Relaxed structures from a DFT study of the reaction Sb (adatom) + Ge (top layer) → Sb (top layer) + Ge (adatom) (incorporation of an adatom) on clean Ge(001)-2×1

They can include metastable forms and reference structures, such as a clean host or a free molecule. Learned potentials proposed many of the starting structures, and made any amorphous part.

A slab (Ge112H32Sb, net moment 1 μB), relaxed in r2SCAN+rVV10 with the first 64 atoms held:
145
Lattice="16.001 0 0 0 16.001 0 0 0 25" pbc="T T F"
H 2 0.829 6
H 6 0.829 6
H 10.001 0.829 6
H 14.001 0.829 6
H 2 3.171 6
H 6 3.171 6
H 10.001 3.171 6
H 14.001 3.171 6
H 2 4.829 6
H 6 4.829 6
H 10.001 4.829 6
H 14.001 4.829 6
H 2 7.171 6
H 6 7.171 6
H 10.001 7.171 6
H 14.001 7.171 6
H 2 8.83 6
H 6 8.83 6
H 10.001 8.83 6
H 14.001 8.83 6
H 2 11.172 6
H 6 11.172 6
H 10.001 11.172 6
H 14.001 11.172 6
H 2 12.83 6
H 6 12.83 6
H 10.001 12.83 6
H 14.001 12.83 6
H 2 15.172 6
H 6 15.172 6
H 10.001 15.172 6
H 14.001 15.172 6
Ge 2 2 7
Ge 6 2 7
Ge 10.001 2 7
Ge 14.001 2 7
Ge 2 6 7
Ge 6 6 7
Ge 10.001 6 7
Ge 14.001 6 7
Ge 2 10.001 7
Ge 6 10.001 7
Ge 10.001 10.001 7
Ge 14.001 10.001 7
Ge 2 14.001 7
Ge 6 14.001 7
Ge 10.001 14.001 7
Ge 14.001 14.001 7
Ge 0 2 8.414
Ge 4 2 8.414
Ge 8.001 2 8.414
Ge 12.001 2 8.414
Ge 0 6 8.414
Ge 4 6 8.414
Ge 8.001 6 8.414
Ge 12.001 6 8.414
Ge 0 10.001 8.414
Ge 4 10.001 8.414
Ge 8.001 10.001 8.414
Ge 12.001 10.001 8.414
Ge 0 14.001 8.414
Ge 4 14.001 8.414
Ge 8.001 14.001 8.414
Ge 12.001 14.001 8.414
Ge 4.064 0 9.822
Ge 4.021 4 9.826
Ge 7.954 4.005 9.836
Ge 12.015 4 9.826
Ge 15.94 4.001 9.827
Ge 0 7.994 9.812
Ge 4.062 7.999 9.822
Ge 7.969 7.995 9.816
Ge 12.042 8.003 9.821
Ge 4.016 12.001 9.823
Ge 7.934 12.005 9.82
Ge 12.01 12.002 9.819
Ge 15.953 12.008 9.809
Ge 7.996 15.999 9.833
Ge 12.055 15.999 9.832
Ge 15.979 15.998 9.835
Ge 2.033 -0.001 11.144
Ge 1.973 3.997 11.143
Ge 2.033 8 11.148
Ge 10.005 7.991 11.141
Ge 1.971 12.002 11.144
Ge 9.967 12.024 11.14
Ge 9.99 4.013 11.172
Ge 10.036 15.987 11.177
Ge 6.03 -0.001 11.326
Ge 5.979 4.002 11.335
Ge 13.967 3.992 11.334
Ge 6.021 7.995 11.333
Ge 14.032 7.981 11.286
Ge 5.969 12.003 11.329
Ge 13.987 12.033 11.291
Ge 14.016 15.99 11.348
Ge 2.001 1.999 12.536
Ge 9.997 2.003 12.547
Ge 2.006 5.997 12.533
Ge 1.986 10.002 12.534
Ge 9.832 10.009 12.474
Ge 2.003 14 12.536
Ge 9.991 6.023 12.559
Ge 10.029 13.987 12.576
Ge 14.068 10.003 12.678
Ge 6.004 1.996 12.789
Ge 13.995 1.995 12.805
Ge 6.012 5.996 12.803
Ge 14.021 6.008 12.784
Ge 5.985 10.002 12.784
Ge 6.013 14.003 12.788
Ge 13.983 13.987 12.822
Ge 11.886 9.992 13.793
Ge 11.907 1.838 14.148
Ge 3.917 1.872 14.127
Ge 0.088 2.124 14.13
Ge 8.086 2.108 14.138
Ge 0.096 5.863 14.132
Ge 8.117 5.91 14.119
Ge 11.931 6.039 14.144
Ge 3.918 6.132 14.131
Ge 3.901 9.877 14.122
Ge 0.072 10.129 14.136
Ge 8.054 10.127 14.142
Ge 8.09 13.842 14.137
Ge 0.087 13.865 14.127
Ge 3.922 14.132 14.126
Ge 11.898 14.05 14.191
Ge 3.018 4.001 14.917
Ge 0.981 7.999 14.914
Ge 3.011 12.008 14.917
Ge 0.99 15.994 14.915
Ge 8.988 15.971 14.907
Ge 10.947 3.938 14.967
Ge 11.063 11.917 15.208
Ge 11.172 8.112 15.297
Ge 3.38 0 15.74
Ge 0.624 3.992 15.748
Ge 8.56 4.006 15.724
Ge 3.373 8.008 15.74
Sb 8.49 8.019 15.709
Ge 0.612 12.001 15.748
Ge 8.531 11.971 15.776
Ge 11.364 15.966 15.755
Ge 12.293 10.062 16.408

A slab (Ge112H32Sb, net moment 1 μB), relaxed in r2SCAN+rVV10 with the first 64 atoms held:
145
Lattice="16.001 0 0 0 16.001 0 0 0 25" pbc="T T F"
H 2 0.829 6
H 6 0.829 6
H 10.001 0.829 6
H 14.001 0.829 6
H 2 3.171 6
H 6 3.171 6
H 10.001 3.171 6
H 14.001 3.171 6
H 2 4.829 6
H 6 4.829 6
H 10.001 4.829 6
H 14.001 4.829 6
H 2 7.171 6
H 6 7.171 6
H 10.001 7.171 6
H 14.001 7.171 6
H 2 8.83 6
H 6 8.83 6
H 10.001 8.83 6
H 14.001 8.83 6
H 2 11.172 6
H 6 11.172 6
H 10.001 11.172 6
H 14.001 11.172 6
H 2 12.83 6
H 6 12.83 6
H 10.001 12.83 6
H 14.001 12.83 6
H 2 15.172 6
H 6 15.172 6
H 10.001 15.172 6
H 14.001 15.172 6
Ge 2 2 7
Ge 6 2 7
Ge 10.001 2 7
Ge 14.001 2 7
Ge 2 6 7
Ge 6 6 7
Ge 10.001 6 7
Ge 14.001 6 7
Ge 2 10.001 7
Ge 6 10.001 7
Ge 10.001 10.001 7
Ge 14.001 10.001 7
Ge 2 14.001 7
Ge 6 14.001 7
Ge 10.001 14.001 7
Ge 14.001 14.001 7
Ge 0 2 8.414
Ge 4 2 8.414
Ge 8.001 2 8.414
Ge 12.001 2 8.414
Ge 0 6 8.414
Ge 4 6 8.414
Ge 8.001 6 8.414
Ge 12.001 6 8.414
Ge 0 10.001 8.414
Ge 4 10.001 8.414
Ge 8.001 10.001 8.414
Ge 12.001 10.001 8.414
Ge 0 14.001 8.414
Ge 4 14.001 8.414
Ge 8.001 14.001 8.414
Ge 12.001 14.001 8.414
Ge 12.006 0.001 9.83
Ge 4.058 3.998 9.82
Ge 7.991 4.004 9.828
Ge 12.055 4.001 9.83
Ge 15.979 4.002 9.833
Ge 4.018 8.001 9.824
Ge 7.941 7.997 9.82
Ge 12.016 8.002 9.818
Ge 15.957 7.993 9.809
Ge 0.001 12.008 9.814
Ge 4.064 12.002 9.821
Ge 7.972 12.008 9.819
Ge 12.044 11.999 9.818
Ge 4.024 15.999 9.83
Ge 7.953 15.997 9.838
Ge 15.936 15.999 9.828
Ge 1.971 0.001 11.141
Ge 2.03 4.001 11.145
Ge 1.974 8.001 11.145
Ge 9.975 8.004 11.141
Ge 2.036 12.005 11.147
Ge 10.012 12.037 11.14
Ge 10.03 4.02 11.167
Ge 9.982 15.992 11.184
Ge 13.962 0 11.334
Ge 6.026 3.986 11.321
Ge 14.015 3.999 11.346
Ge 5.976 8.004 11.326
Ge 13.991 7.97 11.293
Ge 6.019 12.012 11.334
Ge 14.032 12.022 11.286
Ge 5.981 15.983 11.343
Ge 1.998 2 12.532
Ge 9.998 2.015 12.548
Ge 2.002 6.002 12.536
Ge 10.047 6.032 12.548
Ge 1.987 10.001 12.533
Ge 9.833 10.023 12.472
Ge 2.008 14.006 12.538
Ge 9.971 13.992 12.587
Ge 14.07 10 12.681
Ge 6 1.991 12.793
Ge 13.991 1.994 12.807
Ge 5.979 5.992 12.765
Ge 13.994 6.005 12.812
Ge 5.986 10.001 12.785
Ge 6.047 13.996 12.827
Ge 14.009 13.988 12.791
Ge 11.885 9.978 13.793
Ge 8.078 1.827 14.146
Ge 0.086 1.863 14.13
Ge 3.91 2.117 14.125
Ge 11.898 2.118 14.145
Ge 3.913 5.866 14.137
Ge 8.09 6.026 14.055
Ge 0.09 6.125 14.129
Ge 0.074 9.868 14.137
Ge 3.902 10.127 14.122
Ge 8.054 10.147 14.141
Ge 3.931 13.862 14.126
Ge 0.091 14.129 14.129
Ge 11.902 5.892 14.17
Ge 8.129 13.946 14.191
Ge 11.936 13.909 14.176
Ge 9.011 3.935 14.93
Ge 0.988 3.993 14.914
Ge 3.01 7.997 14.919
Ge 0.983 11.998 14.915
Ge 3.016 15.985 14.914
Ge 10.938 0.004 14.959
Ge 11.241 8.057 15.241
Ge 10.989 11.864 15.25
Ge 3.378 3.987 15.742
Ge 0.609 7.994 15.747
Sb 8.563 8.046 15.719
Ge 3.375 11.995 15.741
Ge 8.568 15.927 15.713
Ge 0.623 15.996 15.747
Ge 11.389 3.995 15.766
Ge 8.46 12.003 15.766
Ge 12.277 10.034 16.411

A slab (Ge112H32Sb, net moment 1 μB), relaxed in r2SCAN+rVV10 with the first 64 atoms held:
145
Lattice="16.001 0 0 0 16.001 0 0 0 25" pbc="T T F"
H 2 0.829 6
H 6 0.829 6
H 10.001 0.829 6
H 14.001 0.829 6
H 2 3.171 6
H 6 3.171 6
H 10.001 3.171 6
H 14.001 3.171 6
H 2 4.829 6
H 6 4.829 6
H 10.001 4.829 6
H 14.001 4.829 6
H 2 7.171 6
H 6 7.171 6
H 10.001 7.171 6
H 14.001 7.171 6
H 2 8.83 6
H 6 8.83 6
H 10.001 8.83 6
H 14.001 8.83 6
H 2 11.172 6
H 6 11.172 6
H 10.001 11.172 6
H 14.001 11.172 6
H 2 12.83 6
H 6 12.83 6
H 10.001 12.83 6
H 14.001 12.83 6
H 2 15.172 6
H 6 15.172 6
H 10.001 15.172 6
H 14.001 15.172 6
Ge 2 2 7
Ge 6 2 7
Ge 10.001 2 7
Ge 14.001 2 7
Ge 2 6 7
Ge 6 6 7
Ge 10.001 6 7
Ge 14.001 6 7
Ge 2 10.001 7
Ge 6 10.001 7
Ge 10.001 10.001 7
Ge 14.001 10.001 7
Ge 2 14.001 7
Ge 6 14.001 7
Ge 10.001 14.001 7
Ge 14.001 14.001 7
Ge 0 2 8.414
Ge 4 2 8.414
Ge 8.001 2 8.414
Ge 12.001 2 8.414
Ge 0 6 8.414
Ge 4 6 8.414
Ge 8.001 6 8.414
Ge 12.001 6 8.414
Ge 0 10.001 8.414
Ge 4 10.001 8.414
Ge 8.001 10.001 8.414
Ge 12.001 10.001 8.414
Ge 0 14.001 8.414
Ge 4 14.001 8.414
Ge 8.001 14.001 8.414
Ge 12.001 14.001 8.414
Ge 4.039 0.008 9.802
Ge 7.983 0.004 9.818
Ge 12.065 0.005 9.82
Ge 15.988 0.001 9.816
Ge 4.028 3.996 9.838
Ge 7.957 3.999 9.837
Ge 12.006 3.995 9.838
Ge 15.94 4.001 9.824
Ge 4.062 8.003 9.824
Ge 7.989 8.006 9.837
Ge 12.048 8.007 9.837
Ge 15.985 8.002 9.824
Ge 3.999 11.99 9.811
Ge 7.954 11.999 9.823
Ge 12.027 11.995 9.816
Ge 15.942 11.998 9.819
Ge 2.026 0.001 11.14
Ge 10.028 0.04 11.136
Ge 1.972 4.001 11.145
Ge 2.03 8 11.143
Ge 1.967 11.999 11.147
Ge 9.994 11.99 11.142
Ge 9.974 3.999 11.195
Ge 10.021 8.033 11.19
Ge 5.998 0.016 11.278
Ge 14.039 0.001 11.315
Ge 13.972 4.002 11.331
Ge 6.025 8.003 11.336
Ge 14.027 8.004 11.327
Ge 5.961 11.964 11.286
Ge 13.979 11.995 11.321
Ge 5.997 3.984 11.353
Ge 1.997 1.998 12.533
Ge 1.995 6.001 12.534
Ge 1.991 9.998 12.537
Ge 2.018 14.004 12.53
Ge 10.1 14.019 12.464
Ge 9.975 1.998 12.606
Ge 10 6.013 12.564
Ge 9.961 10.048 12.604
Ge 5.937 13.991 12.659
Ge 5.999 1.964 12.813
Ge 14.006 1.994 12.781
Ge 5.983 5.999 12.796
Ge 13.99 6.008 12.79
Ge 5.987 10.004 12.808
Ge 13.988 10 12.792
Ge 14.029 14 12.763
Ge 8.077 13.966 13.822
Ge 11.939 1.797 14.137
Ge 3.905 1.854 14.131
Ge 0.086 2.123 14.125
Ge 0.078 5.873 14.123
Ge 8.085 6.04 14.097
Ge 3.902 6.127 14.135
Ge 11.912 6.189 14.144
Ge 3.902 9.861 14.132
Ge 0.076 10.131 14.13
Ge 0.102 13.874 14.114
Ge 3.939 14.123 14.121
Ge 11.951 14.163 14.097
Ge 8.072 1.816 14.199
Ge 11.909 9.826 14.16
Ge 8.066 10.028 14.171
Ge 3.01 3.99 14.912
Ge 11.173 3.985 14.852
Ge 0.974 8 14.918
Ge 3.024 11.999 14.908
Ge 11.119 12.01 14.864
Ge 0.996 15.998 14.915
Ge 8.746 3.954 15.234
Ge 8.69 12.099 15.436
Ge 8.923 15.806 15.423
Ge 0.618 3.998 15.733
Ge 0.63 12.009 15.735
Ge 3.397 15.983 15.746
Ge 3.368 7.996 15.751
Sb 8.577 8.001 15.809
Ge 11.406 8.002 15.829
Ge 11.46 15.95 15.786
Ge 7.351 14.088 16.301

A slab (Ge112H32Sb, net moment 1 μB), relaxed in r2SCAN+rVV10 with the first 64 atoms held:
145
Lattice="16.001 0 0 0 16.001 0 0 0 25" pbc="T T F"
H 2 0.829 6
H 6 0.829 6
H 10.001 0.829 6
H 14.001 0.829 6
H 2 3.171 6
H 6 3.171 6
H 10.001 3.171 6
H 14.001 3.171 6
H 2 4.829 6
H 6 4.829 6
H 10.001 4.829 6
H 14.001 4.829 6
H 2 7.171 6
H 6 7.171 6
H 10.001 7.171 6
H 14.001 7.171 6
H 2 8.83 6
H 6 8.83 6
H 10.001 8.83 6
H 14.001 8.83 6
H 2 11.172 6
H 6 11.172 6
H 10.001 11.172 6
H 14.001 11.172 6
H 2 12.83 6
H 6 12.83 6
H 10.001 12.83 6
H 14.001 12.83 6
H 2 15.172 6
H 6 15.172 6
H 10.001 15.172 6
H 14.001 15.172 6
Ge 2 2 7
Ge 6 2 7
Ge 10.001 2 7
Ge 14.001 2 7
Ge 2 6 7
Ge 6 6 7
Ge 10.001 6 7
Ge 14.001 6 7
Ge 2 10.001 7
Ge 6 10.001 7
Ge 10.001 10.001 7
Ge 14.001 10.001 7
Ge 2 14.001 7
Ge 6 14.001 7
Ge 10.001 14.001 7
Ge 14.001 14.001 7
Ge 0 2 8.414
Ge 4 2 8.414
Ge 8.001 2 8.414
Ge 12.001 2 8.414
Ge 0 6 8.414
Ge 4 6 8.414
Ge 8.001 6 8.414
Ge 12.001 6 8.414
Ge 0 10.001 8.414
Ge 4 10.001 8.414
Ge 8.001 10.001 8.414
Ge 12.001 10.001 8.414
Ge 0 14.001 8.414
Ge 4 14.001 8.414
Ge 8.001 14.001 8.414
Ge 12.001 14.001 8.414
Ge 4.048 0.006 9.81
Ge 7.984 0.001 9.823
Ge 12.059 -0.001 9.823
Ge 15.99 0.005 9.814
Ge 4.017 4.002 9.829
Ge 7.949 4 9.837
Ge 12.008 3.996 9.833
Ge 15.934 3.999 9.825
Ge 4.065 8.001 9.826
Ge 7.985 8.003 9.83
Ge 12.055 8.004 9.831
Ge 15.986 8 9.826
Ge 4.009 11.996 9.819
Ge 7.95 11.997 9.824
Ge 12.025 12 9.818
Ge 15.941 11.998 9.82
Ge 2.027 0.005 11.141
Ge 10.027 0.004 11.15
Ge 1.966 4.005 11.144
Ge 2.033 8 11.145
Ge 1.968 11.998 11.145
Ge 9.989 11.972 11.141
Ge 9.976 4.012 11.178
Ge 10.022 7.989 11.161
Ge 6.011 0.028 11.299
Ge 14.036 0.02 11.31
Ge 5.976 4.019 11.337
Ge 13.966 4.004 11.334
Ge 6.029 7.994 11.338
Ge 14.027 7.994 11.329
Ge 5.972 11.989 11.311
Ge 13.977 11.993 11.324
Ge 1.997 2.003 12.531
Ge 1.997 6.002 12.54
Ge 2 9.999 12.538
Ge 1.994 14.003 12.525
Ge 10.019 13.975 12.497
Ge 10.016 1.983 12.566
Ge 9.982 6.011 12.571
Ge 10.027 10.008 12.559
Ge 5.933 14.017 12.713
Ge 14.033 14.021 12.741
Ge 5.987 2.011 12.784
Ge 13.996 2.001 12.797
Ge 6.022 6.006 12.823
Ge 13.975 5.999 12.799
Ge 5.998 10.005 12.794
Ge 13.986 9.991 12.79
Ge 8.022 13.981 13.992
Ge 11.935 14.078 14.031
Ge 3.906 1.88 14.126
Ge 0.084 2.134 14.127
Ge 8.067 2.161 14.133
Ge 0.072 5.871 14.125
Ge 8.124 5.944 14.145
Ge 3.916 6.137 14.131
Ge 11.897 9.786 14.134
Ge 3.915 9.866 14.136
Ge 8.124 9.944 14.09
Ge 0.077 10.123 14.122
Ge 0.085 13.876 14.118
Ge 3.899 14.136 14.121
Ge 11.922 1.887 14.18
Ge 11.897 6.158 14.154
Ge 0.985 0.004 14.909
Ge 8.969 0.035 14.877
Ge 3.009 4.011 14.915
Ge 10.986 4.022 14.91
Ge 0.977 7.996 14.917
Ge 3.011 11.999 14.906
Ge 11.495 11.976 15.19
Ge 8.598 12.037 15.355
Ge 3.377 0.006 15.74
Ge 0.617 4.004 15.74
Ge 8.608 4.031 15.711
Ge 0.615 12.001 15.73
Ge 11.342 15.892 15.684
Ge 3.371 7.998 15.751
Sb 8.602 7.984 15.787
Ge 11.434 7.986 15.83
Ge 10.186 13.098 16.874

A slab (Ge112H32Sb, net moment 1 μB), relaxed in r2SCAN+rVV10 with the first 64 atoms held:
145
Lattice="16.001 0 0 0 16.001 0 0 0 25" pbc="T T F"
H 2 0.829 6
H 6 0.829 6
H 10.001 0.829 6
H 14.001 0.829 6
H 2 3.171 6
H 6 3.171 6
H 10.001 3.171 6
H 14.001 3.171 6
H 2 4.829 6
H 6 4.829 6
H 10.001 4.829 6
H 14.001 4.829 6
H 2 7.171 6
H 6 7.171 6
H 10.001 7.171 6
H 14.001 7.171 6
H 2 8.83 6
H 6 8.83 6
H 10.001 8.83 6
H 14.001 8.83 6
H 2 11.172 6
H 6 11.172 6
H 10.001 11.172 6
H 14.001 11.172 6
H 2 12.83 6
H 6 12.83 6
H 10.001 12.83 6
H 14.001 12.83 6
H 2 15.172 6
H 6 15.172 6
H 10.001 15.172 6
H 14.001 15.172 6
Ge 2 2 7
Ge 6 2 7
Ge 10.001 2 7
Ge 14.001 2 7
Ge 2 6 7
Ge 6 6 7
Ge 10.001 6 7
Ge 14.001 6 7
Ge 2 10.001 7
Ge 6 10.001 7
Ge 10.001 10.001 7
Ge 14.001 10.001 7
Ge 2 14.001 7
Ge 6 14.001 7
Ge 10.001 14.001 7
Ge 14.001 14.001 7
Ge 0 2 8.414
Ge 4 2 8.414
Ge 8.001 2 8.414
Ge 12.001 2 8.414
Ge 0 6 8.414
Ge 4 6 8.414
Ge 8.001 6 8.414
Ge 12.001 6 8.414
Ge 0 10.001 8.414
Ge 4 10.001 8.414
Ge 8.001 10.001 8.414
Ge 12.001 10.001 8.414
Ge 0 14.001 8.414
Ge 4 14.001 8.414
Ge 8.001 14.001 8.414
Ge 12.001 14.001 8.414
Ge 4.058 -0.001 9.833
Ge 12.061 0 9.82
Ge 15.99 0 9.839
Ge 4.025 4.006 9.833
Ge 7.955 4.001 9.829
Ge 12.007 3.998 9.823
Ge 15.938 4.006 9.834
Ge 4.063 8.002 9.824
Ge 8.009 7.994 9.814
Ge 12.048 7.999 9.819
Ge 15.958 7.995 9.818
Ge 4.022 12 9.824
Ge 7.971 12.007 9.811
Ge 12.005 12.005 9.817
Ge 15.924 12.003 9.82
Ge 7.985 15.998 9.828
Ge 10.031 0 11.142
Ge 2.008 7.994 11.121
Ge 1.962 12.043 11.129
Ge 1.977 4.007 11.158
Ge 9.98 4.016 11.167
Ge 10.034 7.998 11.161
Ge 9.983 11.987 11.162
Ge 2.036 15.996 11.175
Ge 14.023 -0.001 11.332
Ge 5.983 3.994 11.337
Ge 13.961 3.994 11.329
Ge 6.047 7.975 11.299
Ge 14.007 7.994 11.329
Ge 6.005 12.023 11.292
Ge 13.952 12.013 11.32
Ge 6.022 15.985 11.339
Ge 10.005 1.995 12.53
Ge 1.875 10.013 12.467
Ge 9.973 9.99 12.549
Ge 10.004 14.005 12.527
Ge 1.997 2.014 12.558
Ge 2.017 6.032 12.555
Ge 9.984 6.011 12.557
Ge 2.022 13.994 12.58
Ge 6.124 10.005 12.689
Ge 6.02 1.987 12.794
Ge 13.978 1.997 12.796
Ge 6.081 5.997 12.799
Ge 13.938 5.992 12.793
Ge 13.91 10.007 12.767
Ge 6.001 13.982 12.811
Ge 13.983 14.002 12.795
Ge 3.942 9.952 13.791
Ge 3.936 1.811 14.138
Ge 11.896 1.873 14.144
Ge 0.07 2.108 14.133
Ge 8.1 2.124 14.132
Ge 0.052 5.825 14.103
Ge 3.977 6.009 14.118
Ge 8.127 10.067 14.135
Ge 15.999 10.196 14.103
Ge 0.072 13.855 14.132
Ge 8.096 13.871 14.125
Ge 11.896 14.125 14.14
Ge 8.147 5.931 14.152
Ge 11.874 6.162 14.172
Ge 11.86 9.84 14.164
Ge 3.91 14.015 14.172
Ge 10.982 4.01 14.899
Ge 0.77 8.023 14.855
Ge 10.973 11.991 14.897
Ge 0.985 15.976 14.908
Ge 8.989 15.996 14.917
Ge 3.003 3.912 14.966
Ge 3.089 11.881 15.201
Ge 3.226 8.063 15.304
Ge 0.598 3.982 15.748
Ge 8.607 4.008 15.716
Ge 8.589 11.984 15.7
Ge 3.366 15.939 15.738
Sb 8.53 8.01 15.753
Ge 11.379 8.005 15.835
Ge 0.56 11.981 15.777
Ge 11.377 15.998 15.754
Ge 4.355 10.023 16.398

A slab (Ge112H32Sb, net moment 1 μB), relaxed in r2SCAN+rVV10 with the first 64 atoms held:
145
Lattice="16.001 0 0 0 16.001 0 0 0 25" pbc="T T F"
H 2 0.829 6
H 6 0.829 6
H 10.001 0.829 6
H 14.001 0.829 6
H 2 3.171 6
H 6 3.171 6
H 10.001 3.171 6
H 14.001 3.171 6
H 2 4.829 6
H 6 4.829 6
H 10.001 4.829 6
H 14.001 4.829 6
H 2 7.171 6
H 6 7.171 6
H 10.001 7.171 6
H 14.001 7.171 6
H 2 8.83 6
H 6 8.83 6
H 10.001 8.83 6
H 14.001 8.83 6
H 2 11.172 6
H 6 11.172 6
H 10.001 11.172 6
H 14.001 11.172 6
H 2 12.83 6
H 6 12.83 6
H 10.001 12.83 6
H 14.001 12.83 6
H 2 15.172 6
H 6 15.172 6
H 10.001 15.172 6
H 14.001 15.172 6
Ge 2 2 7
Ge 6 2 7
Ge 10.001 2 7
Ge 14.001 2 7
Ge 2 6 7
Ge 6 6 7
Ge 10.001 6 7
Ge 14.001 6 7
Ge 2 10.001 7
Ge 6 10.001 7
Ge 10.001 10.001 7
Ge 14.001 10.001 7
Ge 2 14.001 7
Ge 6 14.001 7
Ge 10.001 14.001 7
Ge 14.001 14.001 7
Ge 0 2 8.414
Ge 4 2 8.414
Ge 8.001 2 8.414
Ge 12.001 2 8.414
Ge 0 6 8.414
Ge 4 6 8.414
Ge 8.001 6 8.414
Ge 12.001 6 8.414
Ge 0 10.001 8.414
Ge 4 10.001 8.414
Ge 8.001 10.001 8.414
Ge 12.001 10.001 8.414
Ge 0 14.001 8.414
Ge 4 14.001 8.414
Ge 8.001 14.001 8.414
Ge 12.001 14.001 8.414
Ge 4.057 0.001 9.822
Ge 7.978 0.002 9.819
Ge 12.058 0.001 9.824
Ge 15.985 -0.001 9.823
Ge 4.012 3.998 9.821
Ge 7.952 4 9.825
Ge 12.023 3.998 9.82
Ge 15.944 3.997 9.819
Ge 4.055 8.006 9.813
Ge 7.989 8.001 9.833
Ge 12.053 7.997 9.831
Ge 15.992 8.005 9.817
Ge 4.018 12 9.829
Ge 7.949 11.999 9.835
Ge 12.012 12.001 9.829
Ge 15.935 11.999 9.826
Ge 10.018 -0.001 11.136
Ge 1.97 4 11.145
Ge 9.987 4.013 11.148
Ge 2.032 8.005 11.143
Ge 1.967 12 11.144
Ge 2.028 15.999 11.144
Ge 10.027 8.013 11.176
Ge 9.98 11.984 11.17
Ge 5.976 4.006 11.314
Ge 13.98 3.999 11.32
Ge 6.013 8.031 11.31
Ge 14.035 8.018 11.309
Ge 5.977 12 11.338
Ge 13.965 11.992 11.335
Ge 6.025 15.999 11.326
Ge 14.027 15.992 11.328
Ge 1.998 1.999 12.532
Ge 10.028 2.015 12.52
Ge 1.995 6.003 12.53
Ge 10.008 5.988 12.547
Ge 1.996 10.002 12.538
Ge 1.996 14 12.533
Ge 10.009 14.01 12.531
Ge 9.989 9.991 12.589
Ge 5.955 6.022 12.736
Ge 14.018 6.017 12.743
Ge 5.98 2.007 12.777
Ge 14.005 1.993 12.782
Ge 6.015 10.008 12.812
Ge 13.974 9.994 12.805
Ge 5.998 14.005 12.794
Ge 13.995 13.994 12.793
Ge 8.047 6.052 14.012
Ge 11.9 1.842 14.102
Ge 3.906 1.872 14.134
Ge 8.097 2.008 14.087
Ge 0.084 2.127 14.126
Ge 0.078 5.878 14.114
Ge 3.907 6.141 14.124
Ge 11.939 6.125 14.058
Ge 3.916 9.872 14.127
Ge 0.073 10.13 14.125
Ge 8.112 10.073 14.14
Ge 0.083 13.868 14.128
Ge 8.089 13.856 14.124
Ge 3.908 14.129 14.128
Ge 11.907 14.095 14.133
Ge 11.903 9.826 14.194
Ge 3.011 4.01 14.906
Ge 0.979 8.005 14.911
Ge 3.009 11.997 14.914
Ge 10.981 11.965 14.916
Ge 0.982 15.998 14.914
Ge 9.054 15.936 14.951
Ge 11.481 4.006 15.186
Ge 8.598 4.067 15.335
Ge 0.615 4.007 15.73
Ge 3.374 8.007 15.744
Sb 8.562 7.981 15.734
Ge 0.618 11.997 15.74
Ge 8.601 11.979 15.711
Ge 3.373 15.998 15.745
Ge 11.44 15.986 15.746
Ge 11.372 7.891 15.761
Ge 10.168 5.033 16.936
